Relaxed point defects in Be2N6Mg3Mo2 (P-3m1)

Each is one defect in a periodic cell, named by the atoms that it adds and removes. Nearby atoms may have rearranged, and its site needn't be the most stable one. Unless it was free, the lattice is the bulk crystal's, which may come from another functional.

N in place of one Mo atom (Be18Mg27Mo17N55, charge -1), loosely relaxed in r2SCAN:
117
Lattice="8.7523 0 0 4.3761 7.5797 0 0 0 15.586" pbc="T T T"
Be 1.442 0.858 0.686
Be 4.367 0.856 0.658
Be 7.28 0.859 0.675
Be 2.907 3.376 0.679
Be 5.844 3.369 0.674
Be 8.74 3.376 0.679
Be 4.371 5.907 0.672
Be 7.284 5.899 0.658
Be 10.213 5.899 0.651
N 5.815 1.687 1.117
N 4.369 4.213 1.132
N 7.282 4.217 1.121
N 10.202 4.217 1.125
N 5.823 6.748 1.146
N 8.738 6.741 1.123
N 11.657 6.738 1.117
N 2.895 1.684 1.156
N 8.739 1.688 1.151
Mg 4.389 2.536 2.549
Mg 8.755 5.068 2.533
Mg 7.295 7.568 2.537
Mg 10.176 7.572 2.522
Mg 8.689 0.018 2.586
Mg 10.169 2.57 2.617
Mg 5.836 5.041 2.552
Mg 11.668 5.066 2.558
Mg 7.335 2.504 2.654
N 7.149 0.775 3.825
N 4.359 0.852 3.872
N 2.942 3.388 3.866
N 5.871 3.353 3.878
N 8.769 3.485 3.869
N 4.389 5.917 3.867
N 7.318 5.898 3.855
N 10.217 5.917 3.873
N 1.453 0.852 4
N 0.538 0.855 5.158
Mo 5.857 1.634 5.159
Mo 2.98 1.73 5.158
Mo 4.401 4.218 5.157
Mo 7.386 4.201 5.158
Mo 10.198 4.227 5.159
Mo 5.934 6.668 5.157
Mo 8.761 6.738 5.157
Mo 11.655 6.799 5.158
N 1.457 0.849 6.319
N 4.359 0.853 6.443
N 5.871 3.355 6.438
N 8.769 3.486 6.45
N 4.391 5.917 6.448
N 10.218 5.918 6.443
N 7.147 0.774 6.493
N 2.943 3.388 6.451
N 7.318 5.897 6.459
Mg 8.691 0.021 7.733
Mg 7.335 2.505 7.667
Mg 10.17 2.569 7.702
Mg 4.391 2.538 7.771
Mg 5.837 5.042 7.767
Mg 8.756 5.069 7.784
Mg 11.673 5.067 7.759
Mg 7.296 7.568 7.781
Mg 10.177 7.573 7.797
N 2.895 1.687 9.099
N 5.822 1.693 9.133
N 8.744 1.689 9.107
N 4.368 4.215 9.124
N 7.283 4.213 9.13
N 10.207 4.219 9.126
N 8.74 6.739 9.13
N 11.659 6.735 9.134
N 5.819 6.75 9.11
Mo 4.364 0.849 10.414
Mo 1.45 0.853 10.401
Mo 7.282 0.851 10.409
Mo 2.905 3.375 10.406
Mo 5.831 3.375 10.414
Mo 8.745 3.375 10.406
Mo 4.369 5.902 10.411
Mo 7.282 5.903 10.415
Mo 10.205 5.902 10.42
N 2.904 1.691 11.7
N 5.822 1.689 11.707
N 8.742 1.689 11.698
N 4.365 4.214 11.705
N 7.286 4.216 11.706
N 10.202 4.214 11.707
N 5.823 6.747 11.702
N 8.74 6.742 11.71
N 11.662 6.743 11.709
Mg 2.909 0.01 13.045
Mg 5.829 0.009 13.048
Mg 8.745 0.01 13.046
Mg 4.369 2.536 13.049
Mg 7.286 2.535 13.047
Mg 10.202 2.535 13.045
Mg 5.828 5.061 13.049
Mg 8.746 5.06 13.049
Mg 11.665 5.06 13.052
N 7.29 0.855 14.45
N 5.831 3.378 14.445
N 7.286 5.909 14.449
N 10.206 5.905 14.446
N 1.45 0.855 14.457
N 4.364 0.854 14.45
N 2.913 3.374 14.456
N 8.748 3.375 14.451
N 4.376 5.906 14.452
Be 2.897 1.689 14.934
Be 5.822 1.692 14.932
Be 8.74 1.69 14.935
Be 4.37 4.212 14.94
Be 7.282 4.213 14.933
Be 10.2 4.209 14.934
Be 5.823 6.749 14.935
Be 8.74 6.743 14.928
Be 11.664 6.746 14.933

N in place of one Mo atom (Be18Mg27Mo17N55, charge -3), loosely relaxed in r2SCAN:
117
Lattice="8.7523 0 0 4.3761 7.5797 0 0 0 15.586" pbc="T T T"
Be 4.366 0.864 0.637
Be 10.223 5.878 0.637
Be 7.292 0.842 0.693
Be 1.453 0.852 0.693
Be 2.909 3.365 0.691
Be 5.847 3.363 0.679
Be 8.757 3.361 0.692
Be 4.376 5.911 0.679
Be 7.288 5.893 0.652
N 2.913 1.682 1.103
N 5.814 1.684 1.076
N 8.745 1.68 1.122
N 4.375 4.21 1.117
N 7.29 4.211 1.102
N 10.208 4.207 1.103
N 5.833 6.733 1.102
N 8.739 6.729 1.089
N 11.659 6.719 1.076
Mg 2.917 0.001 2.548
Mg 8.753 5.053 2.548
Mg 10.125 7.531 2.472
Mg 4.391 2.526 2.574
Mg 5.848 5.061 2.572
Mg 11.676 5.068 2.575
Mg 8.742 0.06 2.672
Mg 7.341 2.488 2.672
Mg 10.168 2.502 2.711
N 7.075 0.715 3.645
N 1.554 0.779 3.85
N 8.746 3.487 3.85
N 4.373 0.844 3.852
N 2.946 3.385 3.858
N 5.883 3.386 3.862
N 4.414 5.928 3.863
N 7.316 5.909 3.867
N 10.21 5.893 3.855
Mo 5.862 1.623 5.131
Mo 8.757 6.741 5.149
Mo 11.633 6.788 5.132
Mo 2.911 1.673 5.163
Mo 4.404 4.225 5.157
Mo 7.364 4.227 5.152
Mo 10.202 4.209 5.163
Mo 5.885 6.791 5.153
N 8.009 1.26 5.669
N 5.886 3.369 6.446
N 4.4 5.938 6.445
N 7.319 5.91 6.438
N 1.596 0.77 6.491
N 4.406 0.841 6.455
N 2.951 3.388 6.454
N 8.76 3.527 6.488
N 10.224 5.923 6.451
N 7.156 0.764 6.577
Mg 10.179 2.508 7.604
Mg 0.08 0.016 7.717
Mg 4.394 2.535 7.727
Mg 7.348 2.59 7.718
Mg 2.933 5.064 7.727
Mg 5.854 5.064 7.723
Mg 2.96 0.002 7.761
Mg 8.775 5.09 7.761
Mg 10.17 7.557 7.809
N 2.931 1.694 9.131
N 5.842 1.694 9.132
N 8.757 1.687 9.104
N 4.388 4.217 9.122
N 7.296 4.225 9.137
N 10.225 4.216 9.132
N 5.847 6.733 9.137
N 8.753 6.737 9.14
N 11.681 6.738 9.132
Mo 7.301 0.848 10.408
Mo 1.469 0.852 10.403
Mo 4.385 0.854 10.42
Mo 2.926 3.374 10.407
Mo 5.845 3.376 10.414
Mo 8.764 3.374 10.403
Mo 4.386 5.899 10.414
Mo 7.298 5.9 10.423
Mo 10.225 5.897 10.421
N 2.921 1.69 11.707
N 5.842 1.69 11.709
N 8.758 1.688 11.696
N 4.381 4.213 11.707
N 7.302 4.212 11.71
N 10.218 4.21 11.707
N 5.839 6.744 11.709
N 8.757 6.74 11.713
N 11.678 6.741 11.709
Mg 0.005 0.006 13.047
Mg 2.92 0.006 13.048
Mg 5.842 0.005 13.048
Mg 1.462 2.529 13.045
Mg 7.3 2.53 13.048
Mg 8.758 5.054 13.049
Mg 4.381 2.533 13.052
Mg 2.925 5.055 13.051
Mg 5.84 5.057 13.052
N 1.459 0.849 14.434
N 4.375 0.845 14.423
N 7.3 0.848 14.427
N 2.922 3.373 14.434
N 5.84 3.377 14.428
N 8.757 3.368 14.433
N 4.384 5.898 14.428
N 7.297 5.899 14.428
N 10.212 5.895 14.423
Be 2.903 1.689 14.931
Be 5.837 1.688 14.929
Be 8.746 1.681 14.938
Be 4.376 4.211 14.941
Be 7.294 4.203 14.933
Be 10.208 4.196 14.931
Be 5.829 6.741 14.933
Be 8.747 6.734 14.921
Be 11.673 6.738 14.929

N in place of one Mo atom (Be18Mg27Mo17N55, charge -5), loosely relaxed in r2SCAN:
117
Lattice="8.7523 0 0 4.3761 7.5797 0 0 0 15.586" pbc="T T T"
Be 1.468 0.86 0.696
Be 4.385 0.86 0.661
Be 7.316 0.869 0.695
Be 2.918 3.379 0.687
Be 5.847 3.38 0.68
Be 8.783 3.391 0.689
Be 4.386 5.916 0.687
Be 7.291 5.905 0.651
Be 10.24 5.917 0.654
N 2.927 1.692 1.1
N 5.84 1.693 1.105
N 8.76 1.701 1.122
N 4.378 4.22 1.107
N 7.297 4.226 1.091
N 10.23 4.238 1.082
N 5.84 6.739 1.1
N 8.758 6.753 1.092
N 11.679 6.761 1.121
Mg 8.788 5.162 2.528
Mg 5.848 0.045 2.582
Mg 4.38 2.523 2.596
Mg 7.366 2.618 2.635
Mg 5.839 5.064 2.598
Mg 11.667 5.055 2.602
Mg 7.312 7.575 2.579
Mg 0.042 0.03 2.683
Mg 10.185 2.49 2.71
N 8.851 3.616 3.724
N 1.545 0.772 3.815
N 4.379 0.819 3.847
N 2.937 3.36 3.85
N 5.821 3.372 3.82
N 10.248 5.969 3.838
N 7.272 0.906 3.876
N 4.374 5.885 3.86
N 7.304 5.89 3.853
N 7.785 1.86 4.776
Mo 7.378 4.166 5.112
Mo 10.203 4.215 5.131
Mo 2.878 1.638 5.157
Mo 5.808 1.584 5.193
Mo 4.385 4.182 5.157
Mo 5.828 6.731 5.166
Mo 8.748 6.72 5.161
Mo 11.664 6.689 5.225
N 7.301 5.866 6.431
N 1.537 0.758 6.486
N 4.349 0.805 6.483
N 2.93 3.347 6.455
N 5.869 3.34 6.45
N 8.756 3.498 6.467
N 4.401 5.846 6.474
N 10.196 5.854 6.475
N 7.109 0.651 6.621
Mg 8.745 0.022 7.643
Mg 7.346 2.441 7.611
Mg 10.154 2.48 7.602
Mg 4.381 2.5 7.743
Mg 2.914 5.026 7.749
Mg 5.852 5.015 7.734
Mg 8.742 5.039 7.767
Mg 7.282 7.55 7.762
Mg 10.137 7.508 7.828
N 2.915 1.673 9.144
N 8.748 1.67 9.127
N 4.377 4.19 9.134
N 7.282 4.192 9.148
N 10.212 4.192 9.146
N 5.827 6.71 9.146
N 5.823 1.673 9.155
N 8.732 6.711 9.155
N 11.671 6.701 9.162
Mo 1.458 0.83 10.414
Mo 4.373 0.836 10.436
Mo 7.296 0.829 10.419
Mo 2.917 3.354 10.422
Mo 5.835 3.352 10.425
Mo 8.749 3.355 10.415
Mo 4.377 5.88 10.427
Mo 7.288 5.879 10.435
Mo 10.216 5.878 10.437
N 2.911 1.675 11.725
N 5.836 1.673 11.728
N 8.752 1.674 11.716
N 4.375 4.199 11.724
N 7.291 4.197 11.726
N 10.209 4.195 11.725
N 5.831 6.727 11.726
N 8.747 6.724 11.732
N 11.672 6.728 11.729
Mg 0.007 0.004 13.029
Mg 2.92 0.001 13.032
Mg 5.841 0.001 13.031
Mg 1.464 2.527 13.031
Mg 4.381 2.527 13.035
Mg 7.301 2.526 13.031
Mg 2.925 5.053 13.033
Mg 5.839 5.051 13.036
Mg 8.758 5.05 13.032
N 1.467 0.855 14.442
N 4.388 0.853 14.436
N 7.31 0.858 14.444
N 2.931 3.378 14.433
N 5.845 3.378 14.44
N 8.767 3.379 14.438
N 4.384 5.909 14.442
N 7.304 5.907 14.435
N 10.228 5.916 14.436
Be 2.918 1.693 14.932
Be 5.845 1.691 14.931
Be 8.761 1.696 14.936
Be 4.377 4.217 14.937
Be 7.301 4.21 14.931
Be 10.225 4.219 14.929
Be 5.832 6.749 14.932
Be 8.758 6.746 14.924
Be 11.684 6.759 14.93

N in place of one Mo atom (Be18Mg27Mo17N55, charge -2, atomic moments summing to 0.8 μB), loosely relaxed in r2SCAN:
117
Lattice="8.7523 0 0 4.3761 7.5797 0 0 0 15.586" pbc="T T T"
Be 1.442 0.858 0.689
Be 4.366 0.856 0.661
Be 7.279 0.86 0.681
Be 2.905 3.376 0.685
Be 5.844 3.368 0.681
Be 8.739 3.375 0.687
Be 4.37 5.908 0.677
Be 7.285 5.899 0.663
Be 10.212 5.898 0.656
N 2.894 1.684 1.146
N 5.814 1.687 1.107
N 8.738 1.686 1.14
N 4.368 4.213 1.125
N 7.28 4.218 1.113
N 10.202 4.217 1.117
N 5.823 6.749 1.139
N 8.738 6.739 1.113
N 11.656 6.737 1.11
Mg 10.172 7.572 2.534
Mg 8.692 0.023 2.603
Mg 4.388 2.533 2.562
Mg 10.169 2.565 2.639
Mg 5.837 5.043 2.565
Mg 8.755 5.065 2.551
Mg 11.668 5.07 2.573
Mg 7.295 7.569 2.552
Mg 7.341 2.496 2.684
N 4.361 0.845 3.843
N 7.159 0.765 3.806
N 8.77 3.474 3.842
N 2.944 3.397 3.857
N 5.857 3.368 3.867
N 4.391 5.925 3.863
N 7.321 5.892 3.851
N 10.215 5.915 3.869
N 1.46 0.851 3.993
N 0.547 0.85 5.159
Mo 2.996 1.732 5.157
Mo 5.847 1.659 5.157
Mo 4.397 4.23 5.156
Mo 7.366 4.181 5.157
Mo 10.208 4.216 5.157
Mo 5.945 6.669 5.157
Mo 8.763 6.738 5.156
Mo 11.647 6.812 5.157
N 1.463 0.85 6.323
N 5.858 3.369 6.445
N 4.392 5.925 6.45
N 10.216 5.915 6.443
N 4.361 0.847 6.469
N 7.158 0.765 6.508
N 2.944 3.398 6.455
N 8.77 3.476 6.472
N 7.322 5.892 6.462
Mg 7.341 2.497 7.638
Mg 8.692 0.025 7.717
Mg 10.169 2.567 7.681
Mg 11.672 5.07 7.743
Mg 4.39 2.536 7.757
Mg 5.839 5.044 7.753
Mg 8.756 5.065 7.767
Mg 7.297 7.571 7.765
Mg 10.173 7.574 7.783
N 2.892 1.687 9.105
N 5.823 1.694 9.138
N 8.744 1.69 9.114
N 4.368 4.218 9.125
N 7.28 4.212 9.134
N 10.21 4.219 9.131
N 5.821 6.749 9.113
N 8.739 6.739 9.134
N 11.658 6.734 9.139
Mo 1.446 0.85 10.404
Mo 7.283 0.85 10.411
Mo 4.365 0.853 10.415
Mo 2.909 3.374 10.408
Mo 5.826 3.375 10.415
Mo 8.744 3.379 10.408
Mo 4.369 5.903 10.413
Mo 7.285 5.9 10.417
Mo 10.201 5.9 10.421
N 2.902 1.69 11.704
N 5.823 1.689 11.711
N 8.742 1.691 11.702
N 4.364 4.216 11.709
N 7.284 4.215 11.71
N 10.203 4.213 11.71
N 5.824 6.745 11.706
N 8.74 6.744 11.713
N 11.661 6.742 11.712
Mg 2.908 0.01 13.045
Mg 5.829 0.009 13.049
Mg 8.744 0.01 13.046
Mg 4.368 2.536 13.049
Mg 7.286 2.534 13.048
Mg 10.202 2.535 13.046
Mg 5.827 5.061 13.05
Mg 8.746 5.06 13.048
Mg 11.664 5.06 13.052
N 4.363 0.853 14.445
N 7.289 0.854 14.445
N 5.83 3.379 14.441
N 8.747 3.376 14.447
N 4.375 5.907 14.449
N 7.286 5.909 14.445
N 10.205 5.905 14.441
N 1.45 0.854 14.452
N 2.913 3.374 14.451
Be 2.897 1.689 14.936
Be 5.822 1.692 14.934
Be 8.738 1.69 14.938
Be 4.37 4.212 14.942
Be 7.282 4.213 14.935
Be 10.199 4.209 14.937
Be 5.823 6.749 14.937
Be 8.739 6.742 14.93
Be 11.663 6.746 14.935

Mg in place of one N atom (Be18Mg28Mo18N53, charge +1, atomic moments summing to 1.7 μB), loosely relaxed in r2SCAN:
117
Lattice="8.7523 0 0 4.3761 7.5797 0 0 0 15.586" pbc="T T T"
Be 1.461 0.845 0.648
Be 4.379 0.846 0.646
Be 7.297 0.846 0.646
Be 2.921 3.371 0.646
Be 5.838 3.372 0.645
Be 8.755 3.371 0.646
Be 4.38 5.898 0.646
Be 7.295 5.898 0.646
Be 10.214 5.898 0.64
N 2.915 1.682 1.115
N 5.832 1.683 1.113
N 8.749 1.682 1.115
N 4.374 4.208 1.114
N 7.289 4.208 1.114
N 10.208 4.208 1.111
N 5.832 6.734 1.115
N 8.749 6.735 1.112
N 11.667 6.735 1.112
Mg 1.458 2.523 2.518
Mg 4.377 2.526 2.516
Mg 7.29 2.526 2.515
Mg 5.833 5.05 2.517
Mg 8.754 5.055 2.509
Mg 11.664 5.054 2.51
Mg 4.377 7.578 2.52
Mg 7.29 7.579 2.519
Mg 10.209 7.573 2.51
N 4.399 0.825 3.843
N 7.273 0.822 3.843
N 2.915 3.397 3.843
N 8.76 3.4 3.842
N 4.352 5.887 3.848
N 7.323 5.888 3.846
N 1.461 0.841 3.851
N 5.837 3.369 3.862
N 10.211 5.894 3.871
Mo 2.955 1.707 5.101
Mo 5.836 1.677 5.146
Mo 8.709 1.717 5.096
Mo 4.373 4.212 5.147
Mo 7.297 4.213 5.144
Mo 10.215 4.212 5.147
Mo 5.84 6.681 5.113
Mo 8.755 6.74 5.147
Mo 11.671 6.736 5.148
N 5.841 3.371 6.436
N 4.38 0.834 6.457
N 7.303 0.835 6.457
N 2.909 3.374 6.459
N 8.769 3.372 6.453
N 4.372 5.898 6.457
N 7.307 5.897 6.45
N 10.213 5.897 6.453
Mg 1.445 0.882 7.023
Mg 5.835 0.015 7.758
Mg 4.378 2.527 7.75
Mg 7.296 2.527 7.751
Mg 2.931 5.05 7.759
Mg 5.838 5.05 7.753
Mg 8.741 5.051 7.76
Mg 10.218 2.921 7.919
Mg 7.609 7.392 7.896
Mg 12.811 7.382 7.904
N 2.868 1.66 9.042
N 8.8 1.658 9.039
N 5.832 6.784 9.05
N 5.833 1.679 9.124
N 4.369 4.214 9.126
N 7.297 4.214 9.124
N 10.209 4.317 9.199
N 8.829 6.693 9.191
N 11.587 6.692 9.194
Mo 1.459 0.843 10.39
Mo 4.381 0.849 10.414
Mo 7.292 0.85 10.414
Mo 2.924 3.379 10.419
Mo 5.836 3.371 10.405
Mo 8.749 3.378 10.418
Mo 4.379 5.892 10.418
Mo 7.295 5.893 10.417
Mo 10.212 5.903 10.483
N 2.913 1.685 11.679
N 5.834 1.692 11.694
N 8.756 1.686 11.679
N 4.382 4.208 11.697
N 7.287 4.209 11.696
N 10.21 4.203 11.728
N 5.836 6.742 11.681
N 8.741 6.747 11.726
N 11.681 6.748 11.726
Mg 0.006 0.006 13.06
Mg 2.918 0.007 13.06
Mg 5.838 0.008 13.075
Mg 1.462 2.528 13.06
Mg 4.378 2.53 13.061
Mg 7.298 2.53 13.061
Mg 2.924 5.056 13.075
Mg 5.838 5.059 13.061
Mg 8.752 5.056 13.075
N 1.463 0.847 14.436
N 4.38 0.849 14.438
N 7.299 0.849 14.438
N 2.924 3.372 14.438
N 5.839 3.374 14.436
N 8.755 3.372 14.438
N 4.383 5.9 14.438
N 7.296 5.9 14.438
N 10.216 5.9 14.441
Be 2.917 1.684 14.925
Be 5.834 1.687 14.927
Be 8.75 1.684 14.925
Be 4.377 4.209 14.926
Be 7.29 4.209 14.926
Be 10.21 4.208 14.926
Be 5.833 6.736 14.925
Be 8.749 6.738 14.926
Be 11.67 6.738 14.926

Mg in place of one N atom (Be18Mg28Mo18N53, charge +3), loosely relaxed in r2SCAN:
117
Lattice="8.7523 0 0 4.3761 7.5797 0 0 0 15.586" pbc="T T T"
Be 2.855 0.029 0.535
Be 7.177 0.813 0.609
Be 4.526 0.95 0.648
Be 8.719 3.483 0.617
Be 10.194 5.909 0.637
Be 2.926 3.388 0.655
Be 5.822 3.381 0.661
Be 7.262 5.707 0.654
Be 4.37 5.885 0.651
Mg 1.001 1.11 0.792
N 2.96 1.638 1.13
N 5.87 1.715 1.146
N 4.366 4.216 1.14
N 7.285 4.163 1.137
N 10.188 4.193 1.147
N 5.9 6.721 1.117
N 8.663 6.789 1.107
N 11.671 6.759 1.145
Mg 5.818 0.019 2.613
Mg 4.382 2.546 2.599
Mg 7.27 2.536 2.602
Mg 5.814 5.035 2.605
Mg 8.727 5.058 2.612
Mg 11.658 5.059 2.576
Mg 10.235 2.654 2.745
Mg 13.026 7.494 2.745
Mg 2.898 0.012 2.77
N 1.411 0.872 3.883
N 4.371 0.864 3.908
N 7.262 0.863 3.914
N 2.928 3.396 3.914
N 5.824 3.379 3.907
N 8.72 3.389 3.911
N 4.36 5.875 3.915
N 7.271 5.894 3.906
N 10.192 5.91 3.889
Mo 2.899 1.699 5.205
Mo 5.811 1.698 5.202
Mo 8.727 1.7 5.201
Mo 4.359 4.217 5.201
Mo 7.275 4.225 5.201
Mo 10.193 4.234 5.204
Mo 5.81 6.746 5.205
Mo 8.734 6.742 5.203
Mo 11.642 6.741 5.205
N 1.437 0.858 6.474
N 4.356 0.854 6.475
N 7.273 0.855 6.477
N 2.899 3.384 6.478
N 5.819 3.383 6.478
N 8.734 3.384 6.477
N 4.358 5.905 6.479
N 7.272 5.911 6.477
N 10.19 5.911 6.478
Mg 2.893 0.014 7.814
Mg 5.812 0.014 7.815
Mg 8.729 0.012 7.813
Mg 4.355 2.538 7.813
Mg 7.271 2.539 7.815
Mg 10.188 2.54 7.814
Mg 5.814 5.066 7.816
Mg 8.728 5.065 7.814
Mg 11.648 5.065 7.815
N 2.892 1.698 9.137
N 5.809 1.696 9.137
N 8.725 1.695 9.137
N 4.35 4.221 9.135
N 7.27 4.223 9.137
N 10.184 4.224 9.136
N 8.727 6.748 9.137
N 11.643 6.748 9.136
N 5.807 6.75 9.138
Mo 1.435 0.859 10.415
Mo 4.353 0.853 10.413
Mo 7.268 0.853 10.413
Mo 2.892 3.389 10.413
Mo 5.809 3.387 10.411
Mo 8.732 3.381 10.413
Mo 4.348 5.906 10.413
Mo 7.268 5.911 10.412
Mo 10.189 5.909 10.416
N 2.9 1.697 11.702
N 5.798 1.691 11.703
N 8.719 1.699 11.714
N 4.348 4.224 11.705
N 7.269 4.235 11.703
N 10.185 4.23 11.708
N 5.812 6.743 11.702
N 8.726 6.749 11.711
N 11.638 6.745 11.708
Mg 7.221 2.57 12.919
Mg 10.216 2.558 12.947
Mg 13.104 7.561 12.948
Mg 2.891 0.017 12.977
Mg 5.812 0.009 12.987
Mg 4.353 2.553 12.986
Mg 5.803 5.063 12.986
Mg 8.735 5.07 12.987
Mg 11.651 5.065 13.002
N 1.416 0.874 14.386
N 7.268 0.862 14.446
N 5.816 3.386 14.433
N 8.729 3.387 14.446
N 4.354 0.858 14.469
N 2.904 3.39 14.454
N 4.356 5.906 14.452
N 7.275 5.917 14.468
N 10.202 5.906 14.468
Be 8.652 1.741 14.597
Be 2.891 1.754 14.842
Be 5.762 6.727 14.841
Be 5.831 1.739 14.852
Be 4.361 4.217 14.904
Be 7.248 4.182 14.855
Be 10.212 4.214 14.892
Be 8.769 6.721 14.863
Be 11.665 6.726 14.891

Mg in place of one N atom (Be18Mg28Mo18N53, charge -1), loosely relaxed in r2SCAN:
117
Lattice="8.7523 0 0 4.3761 7.5797 0 0 0 15.586" pbc="T T T"
Be 1.461 0.844 0.678
Be 4.377 0.845 0.671
Be 7.297 0.845 0.671
Be 2.919 3.37 0.671
Be 5.837 3.371 0.672
Be 8.754 3.37 0.671
Be 4.379 5.898 0.671
Be 7.294 5.898 0.671
Be 10.213 5.898 0.657
N 2.914 1.681 1.124
N 5.831 1.682 1.118
N 8.748 1.681 1.125
N 4.373 4.207 1.118
N 7.288 4.207 1.118
N 10.207 4.208 1.113
N 5.831 6.734 1.125
N 8.748 6.734 1.113
N 11.666 6.734 1.113
Mg 8.761 5.058 2.542
Mg 11.659 5.057 2.541
Mg 10.209 7.569 2.541
Mg 0.002 0.001 2.576
Mg 2.913 0 2.574
Mg 1.457 2.522 2.574
Mg 4.37 2.523 2.564
Mg 7.295 2.524 2.564
Mg 5.834 5.055 2.565
N 4.412 0.811 3.836
N 7.258 0.812 3.839
N 2.907 3.417 3.836
N 8.768 3.421 3.838
N 4.331 5.88 3.841
N 7.346 5.883 3.839
N 1.461 0.845 3.878
N 5.834 3.369 3.855
N 10.214 5.898 3.859
Mo 2.986 1.724 5.121
Mo 5.832 1.668 5.143
Mo 8.675 1.731 5.117
Mo 4.361 4.214 5.143
Mo 7.302 4.214 5.141
Mo 5.837 6.647 5.119
Mo 10.213 4.218 5.15
Mo 8.76 6.735 5.151
Mo 11.662 6.733 5.153
N 5.837 3.371 6.443
N 4.406 0.839 6.472
N 7.273 0.839 6.47
N 2.929 3.398 6.471
N 8.745 3.401 6.464
N 4.362 5.879 6.469
N 7.318 5.873 6.463
N 10.214 5.898 6.468
Mg 1.447 0.836 6.801
Mg 4.372 2.525 7.737
Mg 7.299 2.526 7.735
Mg 5.837 5.058 7.736
Mg 5.835 0.013 7.751
Mg 2.928 5.047 7.751
Mg 8.744 5.049 7.752
Mg 10.216 2.85 7.878
Mg 7.575 7.422 7.877
Mg 12.845 7.415 7.887
N 2.891 1.668 9.102
N 5.832 1.68 9.147
N 8.773 1.667 9.099
N 4.371 4.21 9.147
N 7.293 4.21 9.146
N 5.831 6.763 9.1
N 10.208 4.28 9.196
N 8.811 6.7 9.195
N 11.604 6.699 9.196
Mo 1.458 0.842 10.413
Mo 4.381 0.847 10.437
Mo 7.288 0.848 10.437
Mo 2.923 3.372 10.437
Mo 5.835 3.369 10.423
Mo 8.746 3.37 10.435
Mo 4.379 5.888 10.436
Mo 7.292 5.89 10.435
Mo 10.211 5.896 10.479
N 2.914 1.682 11.711
N 5.833 1.689 11.721
N 8.753 1.683 11.71
N 4.379 4.206 11.721
N 7.286 4.207 11.719
N 10.208 4.202 11.741
N 5.834 6.738 11.71
N 8.743 6.739 11.74
N 11.675 6.74 11.74
Mg 0.004 0.003 13.071
Mg 2.918 0.003 13.071
Mg 5.837 0.005 13.081
Mg 1.461 2.526 13.071
Mg 4.377 2.528 13.073
Mg 7.296 2.529 13.073
Mg 2.922 5.054 13.081
Mg 5.837 5.056 13.073
Mg 8.752 5.054 13.081
N 4.379 0.848 14.449
N 7.298 0.848 14.449
N 2.922 3.37 14.449
N 5.838 3.372 14.447
N 8.755 3.37 14.449
N 4.382 5.899 14.449
N 7.295 5.899 14.449
N 10.215 5.899 14.448
N 1.462 0.846 14.45
Be 2.915 1.682 14.945
Be 5.833 1.685 14.945
Be 8.75 1.682 14.945
Be 4.376 4.208 14.945
Be 7.289 4.208 14.945
Be 10.209 4.206 14.942
Be 5.832 6.736 14.945
Be 8.747 6.737 14.943
Be 11.67 6.738 14.943

Mg in place of one N atom (Be18Mg28Mo18N53, charge -3), loosely relaxed in r2SCAN:
117
Lattice="8.7523 0 0 4.3761 7.5797 0 0 0 15.586" pbc="T T T"
Be 4.401 0.874 0.605
Be 7.269 0.876 0.603
Be 2.956 3.376 0.606
Be 8.718 3.377 0.607
Be 4.393 5.859 0.603
Be 7.282 5.862 0.606
Be 10.211 5.896 0.627
Be 1.46 0.844 0.75
Be 5.838 3.372 0.665
N 2.948 1.701 1.058
N 5.831 1.684 1.096
N 8.712 1.702 1.056
N 4.374 4.206 1.097
N 7.288 4.207 1.098
N 10.206 4.23 1.069
N 5.831 6.691 1.055
N 8.767 6.721 1.068
N 11.644 6.721 1.066
Mg 10.214 2.737 2.42
Mg 7.479 7.477 2.418
Mg 12.936 7.47 2.405
Mg 5.834 0.012 2.575
Mg 4.359 2.516 2.591
Mg 7.311 2.516 2.593
Mg 2.927 5.046 2.575
Mg 8.741 5.047 2.577
Mg 5.834 5.073 2.594
Mg 1.44 0.828 3.738
N 4.389 0.838 3.856
N 7.288 0.839 3.86
N 2.92 3.384 3.859
N 5.839 3.372 3.878
N 8.751 3.386 3.872
N 4.37 5.893 3.863
N 7.307 5.887 3.873
N 10.213 5.898 3.855
Mo 5.829 1.667 5.184
Mo 4.359 4.214 5.186
Mo 7.304 4.217 5.193
Mo 10.213 4.214 5.183
Mo 8.756 6.738 5.182
Mo 11.664 6.735 5.18
Mo 3.006 1.736 5.281
Mo 8.657 1.744 5.287
Mo 5.838 6.619 5.289
N 1.462 0.845 6.517
N 4.425 0.805 6.517
N 7.243 0.805 6.512
N 2.908 3.431 6.517
N 5.835 3.369 6.476
N 8.77 3.44 6.514
N 4.315 5.871 6.512
N 7.364 5.876 6.514
N 10.215 5.899 6.472
Mg 2.919 0 7.782
Mg 8.75 -0.001 7.78
Mg 1.459 2.528 7.782
Mg 4.376 2.527 7.777
Mg 7.293 2.527 7.776
Mg 5.835 5.053 7.776
Mg 8.767 5.062 7.802
Mg 11.657 5.059 7.801
Mg 10.21 7.568 7.801
N 2.918 1.684 9.144
N 5.833 1.686 9.147
N 8.746 1.684 9.143
N 4.377 4.208 9.147
N 7.287 4.207 9.147
N 5.832 6.732 9.143
N 10.208 4.21 9.153
N 8.75 6.736 9.153
N 11.667 6.736 9.152
Mo 1.461 0.844 10.421
Mo 4.378 0.845 10.425
Mo 7.295 0.845 10.425
Mo 2.921 3.369 10.425
Mo 5.837 3.37 10.426
Mo 8.752 3.369 10.425
Mo 4.379 5.896 10.425
Mo 7.294 5.896 10.425
Mo 10.213 5.896 10.429
N 2.915 1.683 11.714
N 5.833 1.684 11.717
N 8.751 1.683 11.714
N 4.375 4.209 11.717
N 7.292 4.21 11.717
N 10.209 4.207 11.717
N 5.833 6.737 11.714
N 8.748 6.737 11.717
N 11.67 6.737 11.717
Mg 0.004 0.003 13.019
Mg 2.916 0.003 13.019
Mg 5.836 0.001 13.016
Mg 1.461 2.525 13.019
Mg 4.374 2.526 13.014
Mg 7.299 2.527 13.015
Mg 2.918 5.055 13.016
Mg 5.837 5.059 13.015
Mg 8.755 5.055 13.016
N 1.462 0.846 14.418
N 4.385 0.845 14.418
N 7.292 0.845 14.417
N 2.923 3.377 14.418
N 5.839 3.372 14.425
N 8.754 3.378 14.417
N 4.377 5.894 14.417
N 7.301 5.894 14.417
N 10.214 5.899 14.415
Be 2.902 1.675 14.903
Be 5.832 1.696 14.889
Be 8.762 1.675 14.903
Be 4.384 4.202 14.889
Be 7.282 4.203 14.89
Be 10.209 4.213 14.893
Be 5.832 6.75 14.903
Be 8.753 6.734 14.893
Be 11.663 6.733 14.893
